Relaxed structures from a DFT study of S on O's site in ZrO2 (P21/c)

They can include metastable forms and reference structures, such as a clean host or a free molecule. Learned potentials proposed many of the starting structures, and made any amorphous part.

A periodic cell (O95SZr48, charge +2), relaxed in r2SCAN:
144
Lattice="-4.2817 -10.4501 -5.2588 4.2817 -10.4501 5.2588 -11.1779 5.2251 5.2588" pbc="T T T"
Zr -3.371 -10.223 -3.713
O -4.958 -9.086 -2.749
O -4.479 -11.785 -2.519
O -4.479 -6.551 -2.517
O -2.655 -14.83 -1.794
O -2.654 -9.589 -1.794
O -7.767 -9.548 -1.843
O -2.636 -4.373 -1.795
Zr -6.044 -10.653 -1.536
Zr -6.058 -5.435 -1.529
Zr -3.836 -13.28 -1.111
Zr -8.966 -8.052 -1.102
Zr -3.837 -8.046 -1.101
O -2.074 -17.471 -0.856
O -7.221 -12.155 -0.79
O -2.099 -12.227 -0.842
O -12.413 -6.958 -0.814
O -2.102 -6.966 -0.829
O -7.259 -6.93 -0.793
O -0.229 -19.627 -0.104
O -5.408 -14.416 -0.109
O -0.249 -14.429 -0.103
O -10.547 -9.162 -0.105
O -5.403 -9.177 -0.12
O -0.31 -9.165 -0.115
O -10.561 -3.957 -0.11
O -5.384 -3.953 -0.126
O -0.241 -3.945 -0.12
O -4.899 -11.715 0.116
O -10.078 -6.487 0.118
O -4.918 -6.485 0.105
O -3.096 -13.939 0.819
O -8.21 -8.727 0.803
O -3.098 -8.674 0.836
O -13.376 -3.469 0.826
O -8.198 -3.532 0.789
O -3.064 -3.448 0.793
Zr -1.343 -18.059 1.107
Zr -1.394 -12.86 1.112
Zr -6.475 -12.839 1.113
Zr -11.642 -7.617 1.098
Zr -6.491 -7.61 1.104
Zr -1.379 -7.563 1.095
Zr -11.633 -2.406 1.113
Zr -6.473 -2.413 1.082
Zr -1.327 -2.39 1.091
Zr -4.27 -15.47 1.526
Zr -9.403 -10.218 1.529
Zr -4.259 -10.222 1.518
Zr 0.62 -10.163 1.499
Zr -9.405 -5.01 1.537
Zr -4.234 -4.99 1.497
Zr 0.892 -5.003 1.531
Zr -4.249 0.214 1.522
Zr 0.907 -15.467 1.552
O -2.534 -16.563 1.804
O -7.688 -11.323 1.839
O -2.511 -11.295 1.8
O -12.822 -6.086 1.807
O -2.509 -6.046 1.793
O -7.644 -0.905 1.826
O -2.512 -0.872 1.791
O -7.704 -6.153 1.9
O -5.843 -14.34 2.523
O -0.671 -14.312 2.515
O -11.002 -9.126 2.527
O -5.832 -9.094 2.517
O -0.77 -9.047 2.546
O -10.98 -3.905 2.529
O -5.819 -3.884 2.498
O -0.683 -3.864 2.508
O -5.828 1.339 2.517
O -5.37 -17.019 2.741
O -10.506 -11.814 2.745
O -5.351 -11.799 2.741
O -0.202 -11.759 2.73
O -0.192 -6.557 2.741
O -5.32 -6.548 2.718
O -10.491 -1.371 2.747
O -5.326 -1.348 2.74
O -10.507 -6.601 2.766
O 1.653 -9.686 3.317
O -8.707 -14.828 3.437
O -3.5 -14.797 3.423
O -8.612 -4.285 3.408
O -3.496 -4.339 3.434
O -3.525 -9.608 3.46
O -8.639 -9.504 3.477
O -8.628 0.859 3.462
Zr -6.941 -15.895 3.73
Zr -12.109 -10.695 3.726
Zr -6.919 -10.686 3.715
Zr -12.113 -5.457 3.717
Zr -1.762 -5.434 3.736
Zr -6.833 -5.332 3.688
Zr -12.08 -0.232 3.741
Zr -1.811 -10.678 3.764
Zr -6.891 -0.218 3.751
Zr 0.479 -13.266 4.137
Zr 0.468 -8.074 4.144
Zr -4.656 -8.037 4.127
Zr -9.822 -13.264 4.156
Zr -4.699 -13.306 4.154
Zr -9.966 -8.12 4.157
Zr -9.837 -2.813 4.168
Zr -4.635 -2.796 4.155
Zr -9.828 2.375 4.175
O 2.235 -12.189 4.336
O -8.11 -12.187 4.442
O -2.97 -12.2 4.446
O -2.932 -6.978 4.42
O -8.101 -1.743 4.449
O -8.216 -6.891 4.568
O -6.252 -9.203 5.141
O -6.175 -3.882 5.121
O -1.109 -9.195 5.151
O -5.737 -6.541 5.327
O -10.947 -11.722 5.379
O -5.777 -11.73 5.373
O -0.632 -11.728 5.363
O -11.024 -6.498 5.373
O -0.614 -6.52 5.366
O -10.96 -1.246 5.364
O -5.775 -1.233 5.381
O -10.929 3.976 5.384
S -8.347 -5.695 5.768
O 1.246 -8.756 6.011
O -3.945 -8.722 6.075
O -9.095 -8.634 6.148
O -3.91 -3.493 6.093
O -9.104 1.758 6.085
O -9.215 -3.349 6.164
Zr -7.203 -7.853 6.372
Zr -2.209 -7.63 6.364
Zr -7.382 -2.372 6.362
Zr -5.05 -10.299 6.796
Zr -5.125 -5.004 6.752
O -8.527 -11.303 7.061
O -3.425 -6.12 7.071
O -8.526 -0.823 7.055
O -6.759 -3.924 7.743
O -6.641 -9.188 7.802
O -6.386 -6.611 7.98
Zr -7.75 -5.376 9.082

A periodic cell (O95SZr48), relaxed in r2SCAN:
144
Lattice="-4.2817 -10.4501 -5.2588 4.2817 -10.4501 5.2588 -11.1779 5.2251 5.2588" pbc="T T T"
Zr -3.361 -10.223 -3.731
O -4.96 -9.132 -2.762
O -4.475 -11.815 -2.515
O -4.521 -6.623 -2.539
O -2.643 -14.818 -1.8
O -7.787 -9.598 -1.834
O -2.648 -9.616 -1.788
O -2.843 -4.605 -1.719
Zr -6.044 -10.675 -1.548
Zr -6.1 -5.508 -1.537
Zr -3.822 -13.29 -1.1
Zr -8.985 -8.076 -1.108
Zr -3.822 -8.073 -1.104
O -7.225 -12.198 -0.852
O -2.071 -17.429 -0.844
O -2.078 -12.208 -0.829
O -2.048 -7.054 -0.847
O -12.396 -6.967 -0.829
O -7.251 -7.008 -0.819
O -0.19 -19.561 -0.123
O -5.402 -14.421 -0.118
O -0.248 -14.402 -0.106
O -10.554 -9.177 -0.114
O -5.404 -9.2 -0.121
O -0.231 -9.205 -0.103
O -10.555 -3.957 -0.108
O -5.507 -4.038 -0.075
O -0.201 -4.034 -0.061
O -4.912 -11.723 0.109
O -10.065 -6.494 0.115
O -4.913 -6.526 0.107
O -3.089 -13.929 0.829
O -8.228 -8.709 0.825
O -3.084 -8.703 0.835
O -3.132 -3.451 0.811
O -13.357 -3.449 0.841
O -8.26 -3.459 0.852
Zr -1.338 -18.073 1.089
Zr -6.487 -12.834 1.097
Zr -1.351 -12.839 1.084
Zr -11.65 -7.619 1.1
Zr -6.494 -7.623 1.11
Zr -1.331 -7.642 1.106
Zr -11.614 -2.386 1.121
Zr -6.526 -2.396 1.13
Zr -1.331 -2.447 1.126
Zr -4.273 -15.46 1.525
Zr 0.894 -15.476 1.545
Zr -9.404 -10.229 1.536
Zr -4.263 -10.234 1.523
Zr 0.945 -10.23 1.504
Zr -9.412 -5.017 1.538
Zr -4.259 -5.022 1.53
Zr 0.91 -5.024 1.527
Zr -4.249 0.198 1.51
O -2.503 -0.881 1.735
O -2.551 -16.566 1.796
O -7.665 -11.311 1.809
O -2.534 -11.308 1.79
O -12.804 -6.072 1.805
O -7.669 -6.084 1.804
O -2.507 -6.088 1.784
O -7.676 -0.848 1.804
O -0.769 -14.362 2.509
O -5.838 -14.321 2.513
O -10.978 -9.092 2.522
O -5.838 -9.101 2.521
O -0.658 -9.116 2.524
O -10.983 -3.877 2.527
O -5.836 -3.878 2.527
O -0.688 -3.893 2.522
O -5.828 1.337 2.507
O -5.352 -17.033 2.746
O -10.488 -11.763 2.746
O -5.344 -11.792 2.747
O -0.241 -11.824 2.722
O -5.349 -6.57 2.739
O -0.189 -6.578 2.742
O -5.35 -1.341 2.731
O -10.495 -6.572 2.75
O -10.515 -1.337 2.755
O 1.685 -9.601 3.447
O -3.51 -4.373 3.447
O -8.652 -14.795 3.45
O -3.54 -14.842 3.465
O -8.668 -9.605 3.479
O -3.522 -9.595 3.459
O -8.678 -4.383 3.489
O -8.66 0.891 3.465
Zr -6.929 -15.895 3.736
Zr -12.07 -10.653 3.735
Zr -1.79 -10.669 3.716
Zr -6.904 -10.644 3.74
Zr -1.774 -5.458 3.728
Zr -12.071 -5.448 3.737
Zr -12.128 -0.229 3.75
Zr -6.933 -0.198 3.722
Zr -6.936 -5.451 3.751
S 2.466 -12.578 3.868
Zr 0.219 -13.385 4.132
Zr 0.472 -8.068 4.15
Zr -4.687 -2.828 4.139
Zr -4.697 -13.286 4.156
Zr -9.774 -13.218 4.158
Zr -9.835 -8.055 4.167
Zr -4.702 -8.049 4.166
Zr -9.851 -2.818 4.161
Zr -9.88 2.419 4.164
O -8.064 -12.183 4.446
O -2.943 -12.23 4.424
O -8.076 -7.034 4.412
O -2.947 -6.988 4.422
O -8.097 -1.748 4.406
O -1.106 -9.207 5.142
O -6.258 -3.948 5.133
O -6.275 -9.168 5.164
O -0.642 -11.76 5.354
O -10.929 -11.701 5.371
O -5.765 -11.705 5.38
O -10.924 -6.494 5.373
O -5.766 -6.49 5.358
O -0.626 -6.509 5.365
O -10.95 -1.29 5.374
O -5.776 -1.251 5.359
O -10.933 4.01 5.39
O -3.941 -8.694 6.085
O 1.217 -8.72 6.062
O -3.93 -3.458 6.06
O -9.141 -3.37 6.11
O -9.112 1.778 6.096
O -9.132 -8.658 6.152
Zr -7.357 -2.358 6.328
Zr -7.392 -7.579 6.411
Zr -2.202 -7.627 6.356
Zr -5.085 -5.007 6.744
Zr -5.138 -10.207 6.798
O -8.368 -5.823 6.821
O -8.524 -11.281 7.047
O -3.35 -6.064 7.036
O -8.503 -0.819 7.041
O -6.626 -3.797 7.738
O -6.687 -9.107 7.788
O -6.121 -6.507 7.973
Zr -7.635 -5.221 8.905

A periodic cell (O95SZr48, charge +2), relaxed in HSEsol:
144
Lattice="-4.2413 -10.3586 -5.1965 4.2413 -10.3586 5.1965 -11.0873 5.1793 5.1965" pbc="T T T"
Zr -3.341 -10.135 -3.665
O -4.912 -9.006 -2.709
O -4.439 -11.683 -2.497
O -4.439 -6.494 -2.496
O -2.637 -14.71 -1.766
O -7.705 -9.475 -1.814
O -2.635 -9.515 -1.766
O -2.616 -4.34 -1.77
Zr -5.99 -10.559 -1.522
Zr -6.004 -5.386 -1.515
Zr -3.803 -13.163 -1.094
Zr -8.892 -7.98 -1.085
Zr -3.805 -7.974 -1.085
O -2.048 -17.328 -0.851
O -7.154 -12.06 -0.789
O -2.069 -12.131 -0.838
O -12.301 -6.908 -0.81
O -7.191 -6.878 -0.79
O -2.078 -6.913 -0.826
O -0.226 -19.457 -0.094
O -5.36 -14.29 -0.101
O -0.245 -14.302 -0.093
O -10.456 -9.085 -0.095
O -5.356 -9.098 -0.11
O -0.309 -9.083 -0.109
O -10.47 -3.924 -0.101
O -5.336 -3.919 -0.117
O -0.237 -3.913 -0.11
O -4.858 -11.612 0.105
O -9.994 -6.431 0.108
O -4.878 -6.427 0.095
O -3.077 -13.804 0.818
O -8.146 -8.643 0.799
O -3.079 -8.587 0.833
O -8.134 -3.491 0.787
O -13.27 -3.429 0.822
O -3.043 -3.409 0.79
Zr -1.33 -17.902 1.09
Zr -6.421 -12.729 1.096
Zr -1.379 -12.748 1.096
Zr -11.543 -7.553 1.082
Zr -6.434 -7.546 1.087
Zr -1.367 -7.499 1.079
Zr -11.535 -2.385 1.095
Zr -6.418 -2.392 1.067
Zr -1.315 -2.372 1.075
Zr -4.236 -15.335 1.511
Zr 0.897 -15.331 1.536
Zr -9.326 -10.131 1.514
Zr -4.225 -10.135 1.502
Zr 0.614 -10.075 1.484
Zr -9.328 -4.967 1.522
Zr 0.882 -4.962 1.516
Zr -4.2 -4.948 1.483
Zr -4.216 0.21 1.508
O -2.508 -16.408 1.775
O -7.62 -11.217 1.81
O -2.48 -11.182 1.77
O -12.708 -6.023 1.779
O -2.482 -5.982 1.766
O -7.574 -0.884 1.796
O -2.486 -0.855 1.764
O -7.637 -6.093 1.873
O -5.794 -14.214 2.501
O -0.666 -14.187 2.493
O -10.91 -9.047 2.505
O -5.784 -9.014 2.494
O -0.764 -8.967 2.525
O -10.888 -3.869 2.506
O -5.769 -3.847 2.477
O -0.677 -3.831 2.487
O -5.779 1.329 2.496
O -5.328 -16.871 2.7
O -10.42 -11.71 2.704
O -5.307 -11.696 2.7
O -0.205 -11.659 2.692
O -10.42 -6.544 2.725
O -5.279 -6.491 2.679
O -0.194 -6.502 2.701
O -10.407 -1.358 2.705
O -5.285 -1.336 2.7
O 1.632 -9.608 3.281
O -8.643 -14.709 3.403
O -3.479 -14.678 3.389
O -3.505 -9.534 3.425
O -8.571 -9.427 3.439
O -8.549 -4.258 3.374
O -3.475 -4.312 3.4
O -8.563 0.844 3.425
Zr -6.778 -5.287 3.642
Zr -6.884 -15.754 3.682
Zr -12.006 -10.599 3.679
Zr -6.861 -10.592 3.668
Zr -1.797 -10.583 3.716
Zr -12.01 -5.406 3.67
Zr -1.749 -5.385 3.688
Zr -11.979 -0.228 3.693
Zr -6.836 -0.215 3.702
Zr -4.663 -13.188 4.107
Zr -9.745 -13.147 4.109
Zr 0.469 -13.148 4.092
Zr -9.884 -8.045 4.112
Zr -4.621 -7.968 4.081
Zr 0.459 -8.001 4.099
Zr -9.76 -2.788 4.121
Zr -4.602 -2.771 4.11
Zr -9.749 2.356 4.13
O 2.219 -12.091 4.281
O -8.039 -12.09 4.383
O -2.942 -12.103 4.385
O -2.906 -6.926 4.362
O -8.032 -1.736 4.39
O -8.154 -6.823 4.521
O -6.201 -9.125 5.086
O -1.103 -9.114 5.098
O -6.128 -3.85 5.069
O -10.858 -11.618 5.306
O -5.733 -11.627 5.3
O -0.631 -11.624 5.293
O -5.705 -6.485 5.257
O -0.614 -6.462 5.295
O -10.928 -6.438 5.304
O -10.871 -1.237 5.293
O -5.732 -1.224 5.309
O -10.84 3.94 5.313
S -8.279 -5.638 5.696
O 1.226 -8.671 5.946
O -3.924 -8.634 6.008
O -3.888 -3.455 6.026
O -9.036 1.75 6.019
O -9.029 -8.546 6.078
O -9.14 -3.325 6.091
Zr -7.149 -7.781 6.296
Zr -2.195 -7.564 6.285
Zr -7.323 -2.353 6.282
Zr -5.017 -10.208 6.718
Zr -5.092 -4.963 6.676
O -8.453 -11.191 6.969
O -3.399 -6.058 6.982
O -8.456 -0.812 6.966
O -6.59 -9.103 7.717
O -6.708 -3.889 7.66
O -6.337 -6.551 7.88
Zr -7.691 -5.329 8.973

A periodic cell (O95SZr48), relaxed in HSEsol:
144
Lattice="-4.2413 -10.3586 -5.1965 4.2413 -10.3586 5.1965 -11.0873 5.1793 5.1965" pbc="T T T"
Zr -3.332 -10.134 -3.684
O -4.914 -9.049 -2.721
O -4.435 -11.712 -2.495
O -4.482 -6.563 -2.517
O -2.626 -14.701 -1.77
O -7.724 -9.523 -1.806
O -2.63 -9.54 -1.761
O -2.827 -4.573 -1.691
Zr -5.99 -10.58 -1.534
Zr -6.043 -5.456 -1.522
Zr -3.79 -13.172 -1.085
Zr -8.909 -8.003 -1.091
Zr -3.79 -7.999 -1.088
O -2.046 -17.29 -0.844
O -7.157 -12.1 -0.848
O -2.054 -12.111 -0.828
O -7.183 -6.954 -0.815
O -2.024 -7 -0.844
O -12.287 -6.915 -0.824
O -0.186 -19.392 -0.113
O -5.356 -14.294 -0.109
O -0.246 -14.277 -0.097
O -10.463 -9.097 -0.104
O -5.357 -9.119 -0.112
O -0.227 -9.124 -0.093
O -5.456 -4.001 -0.068
O -0.199 -3.998 -0.052
O -10.464 -3.923 -0.099
O -4.871 -11.619 0.099
O -4.873 -6.466 0.099
O -9.981 -6.437 0.106
O -3.07 -13.796 0.825
O -8.163 -8.624 0.82
O -3.063 -8.616 0.83
O -13.251 -3.41 0.837
O -8.195 -3.421 0.846
O -3.109 -3.407 0.801
Zr -1.327 -17.917 1.072
Zr -6.43 -12.723 1.08
Zr -1.339 -12.729 1.068
Zr -11.552 -7.553 1.084
Zr -6.439 -7.557 1.094
Zr -1.318 -7.576 1.089
Zr -11.517 -2.365 1.105
Zr -6.47 -2.377 1.114
Zr -1.317 -2.427 1.107
Zr -4.239 -15.326 1.51
Zr 0.88 -15.342 1.529
Zr -9.327 -10.14 1.52
Zr -4.229 -10.144 1.508
Zr 0.935 -10.145 1.492
Zr -9.336 -4.974 1.523
Zr -4.225 -4.978 1.514
Zr 0.901 -4.983 1.514
Zr -4.216 0.195 1.496
O -2.476 -0.864 1.706
O -2.525 -16.411 1.767
O -7.596 -11.202 1.782
O -2.507 -11.199 1.763
O -12.692 -6.008 1.776
O -7.602 -6.024 1.78
O -2.482 -6.024 1.756
O -7.607 -0.833 1.778
O -5.789 -14.195 2.492
O -0.764 -14.234 2.485
O -10.886 -9.013 2.5
O -5.788 -9.02 2.499
O -0.651 -9.036 2.502
O -0.683 -3.856 2.499
O -10.891 -3.843 2.505
O -5.787 -3.844 2.504
O -5.779 1.326 2.486
O -5.309 -16.884 2.706
O -10.403 -11.662 2.705
O -5.302 -11.689 2.706
O -0.238 -11.72 2.685
O -10.412 -6.516 2.71
O -5.308 -6.512 2.7
O -0.192 -6.522 2.702
O -10.43 -1.327 2.716
O -5.308 -1.33 2.691
O -8.586 -14.674 3.415
O -3.517 -14.72 3.428
O -8.602 -9.528 3.442
O -3.5 -9.519 3.424
O 1.659 -9.538 3.42
O -3.486 -4.341 3.409
O -8.594 0.875 3.431
O -8.613 -4.352 3.453
Zr -6.872 -15.755 3.688
Zr -11.969 -10.559 3.686
Zr -6.848 -10.55 3.693
Zr -1.776 -10.574 3.669
Zr -11.97 -5.398 3.689
Zr -6.88 -5.403 3.706
Zr -1.76 -5.409 3.68
Zr -12.027 -0.223 3.701
Zr -6.875 -0.196 3.676
S 2.461 -12.497 3.79
Zr 0.217 -13.263 4.087
Zr -4.661 -13.168 4.11
Zr -9.697 -13.102 4.112
Zr -9.756 -7.984 4.122
Zr -4.667 -7.977 4.121
Zr 0.463 -7.997 4.104
Zr -9.773 -2.792 4.116
Zr -4.652 -2.801 4.093
Zr -9.803 2.398 4.118
O -8.026 -1.744 4.349
O -7.994 -12.086 4.388
O -2.915 -12.132 4.366
O -8.008 -6.977 4.361
O -2.921 -6.934 4.364
O -6.225 -9.087 5.111
O -1.1 -9.126 5.088
O -6.208 -3.913 5.081
O -0.642 -11.655 5.285
O -10.843 -11.598 5.299
O -5.721 -11.602 5.309
O -0.626 -6.451 5.293
O -10.838 -6.437 5.303
O -5.724 -6.433 5.29
O -10.864 -1.276 5.302
O -5.732 -1.24 5.288
O -10.858 3.977 5.316
O -3.917 -8.611 6.018
O 1.195 -8.633 5.997
O -3.906 -3.419 5.994
O -9.076 -3.332 6.049
O -9.049 1.774 6.032
O -9.066 -8.578 6.082
Zr -2.187 -7.561 6.277
Zr -7.334 -7.514 6.338
Zr -7.298 -2.341 6.252
Zr -5.1 -10.121 6.72
O -8.293 -5.759 6.74
Zr -5.049 -4.963 6.668
O -3.322 -6.002 6.948
O -8.454 -11.172 6.959
O -8.429 -0.8 6.95
O -6.632 -9.032 7.702
O -6.573 -3.764 7.656
O -6.075 -6.452 7.874
Zr -7.58 -5.181 8.798

A periodic cell (O95SZr48, charge -1, net moment 1 μB), relaxed in HSEsol:
144
Lattice="-4.2413 -10.3586 -5.1965 4.2413 -10.3586 5.1965 -11.0873 5.1793 5.1965" pbc="T T T"
Zr -3.335 -10.138 -3.684
O -4.917 -9.051 -2.721
O -4.439 -11.714 -2.501
O -4.458 -6.567 -2.522
O -2.626 -14.7 -1.775
O -7.72 -9.524 -1.804
O -2.632 -9.549 -1.765
O -2.774 -4.591 -1.733
Zr -5.991 -10.583 -1.535
Zr -5.994 -5.422 -1.512
Zr -3.789 -13.172 -1.087
Zr -8.888 -7.995 -1.092
Zr -3.786 -7.999 -1.089
O -2.046 -17.286 -0.842
O -7.158 -12.103 -0.845
O -2.053 -12.111 -0.831
O -7.167 -6.951 -0.811
O -2.012 -7.018 -0.848
O -12.287 -6.917 -0.826
O -0.19 -19.4 -0.109
O -5.356 -14.293 -0.111
O -0.235 -14.277 -0.115
O -10.456 -9.096 -0.109
O -5.356 -9.124 -0.114
O -0.227 -9.134 -0.092
O -0.201 -3.999 -0.059
O -10.471 -3.929 -0.104
O -5.586 -4.003 0.018
O -4.871 -11.621 0.096
O -4.851 -6.484 0.111
O -9.978 -6.435 0.104
O -3.07 -13.797 0.815
O -8.163 -8.621 0.824
O -3.058 -8.625 0.827
O -13.251 -3.415 0.835
O -3.117 -3.446 0.798
O -8.226 -3.393 0.866
Zr -1.329 -17.91 1.079
Zr -6.426 -12.727 1.081
Zr -1.329 -12.73 1.075
Zr -11.548 -7.554 1.077
Zr -1.321 -7.574 1.087
Zr -6.439 -7.55 1.088
Zr -11.508 -2.373 1.097
Zr -6.447 -2.377 1.109
Zr -1.334 -2.431 1.093
Zr -4.224 -15.323 1.518
Zr 0.894 -15.341 1.523
Zr 0.926 -10.158 1.5
Zr -9.326 -10.143 1.514
Zr -4.229 -10.146 1.509
Zr -9.33 -4.966 1.522
Zr -4.249 -4.986 1.526
Zr 0.896 -4.981 1.509
Zr -4.226 0.197 1.488
O -2.486 -0.875 1.708
O -2.524 -16.421 1.772
O -7.594 -11.201 1.774
O -2.524 -11.21 1.766
O -12.694 -6.012 1.771
O -7.604 -6.02 1.788
O -2.49 -6.035 1.764
O -7.61 -0.825 1.789
O -0.789 -14.251 2.444
O -5.793 -14.199 2.49
O -10.885 -9.016 2.489
O -5.791 -9.021 2.496
O -0.652 -9.033 2.5
O -0.687 -3.857 2.493
O -10.895 -3.849 2.505
O -5.792 -3.843 2.546
O -5.776 1.328 2.484
O -5.307 -16.884 2.705
O -10.404 -11.664 2.703
O -5.305 -11.692 2.704
O -0.256 -11.717 2.672
O -10.413 -6.519 2.704
O -5.316 -6.515 2.708
O -0.191 -6.519 2.702
O -10.416 -1.337 2.71
O -5.302 -1.331 2.7
O -8.59 -14.682 3.419
O -3.51 -14.701 3.422
O -8.604 -9.535 3.437
O -3.5 -9.515 3.422
O 1.658 -9.532 3.42
O -3.485 -4.34 3.416
O -8.594 0.873 3.439
O -8.62 -4.359 3.464
Zr -6.87 -15.757 3.686
Zr -11.968 -10.559 3.685
Zr -6.847 -10.554 3.69
Zr -1.767 -10.584 3.67
Zr -11.97 -5.403 3.687
Zr -6.883 -5.401 3.716
Zr -1.761 -5.408 3.68
Zr -12.024 -0.227 3.681
Zr -6.876 -0.199 3.674
S 2.426 -12.497 3.784
Zr 0.192 -13.33 4.117
Zr -4.655 -13.172 4.114
Zr -9.703 -13.107 4.114
Zr -9.753 -7.985 4.113
Zr -4.667 -7.982 4.121
Zr 0.462 -7.996 4.103
Zr -9.776 -2.795 4.12
Zr -4.656 -2.803 4.103
Zr -9.808 2.394 4.117
O -7.991 -12.099 4.372
O -2.92 -12.124 4.37
O -8.005 -6.983 4.359
O -2.926 -6.929 4.369
O -8.026 -1.749 4.354
O -6.223 -9.088 5.105
O -1.105 -9.108 5.082
O -6.213 -3.915 5.1
O -10.842 -11.603 5.292
O -5.727 -11.597 5.302
O -0.65 -11.617 5.29
O -10.829 -6.442 5.295
O -5.725 -6.433 5.296
O -0.625 -6.447 5.294
O -10.859 -1.28 5.305
O -5.736 -1.243 5.292
O -10.863 3.97 5.315
O -3.916 -8.608 6.019
O 1.196 -8.638 5.994
O -3.907 -3.42 6.002
O -9.048 1.773 6.031
O -9.059 -8.578 6.066
O -9.08 -3.335 6.055
Zr -2.184 -7.559 6.276
Zr -7.336 -7.518 6.343
Zr -7.306 -2.346 6.258
Zr -5.093 -10.128 6.718
O -8.295 -5.761 6.74
Zr -5.054 -4.965 6.677
O -8.434 -11.182 6.93
O -3.324 -6.004 6.949
O -8.432 -0.8 6.95
O -6.617 -9.033 7.693
O -6.579 -3.767 7.666
O -6.077 -6.454 7.88
Zr -7.589 -5.196 8.808
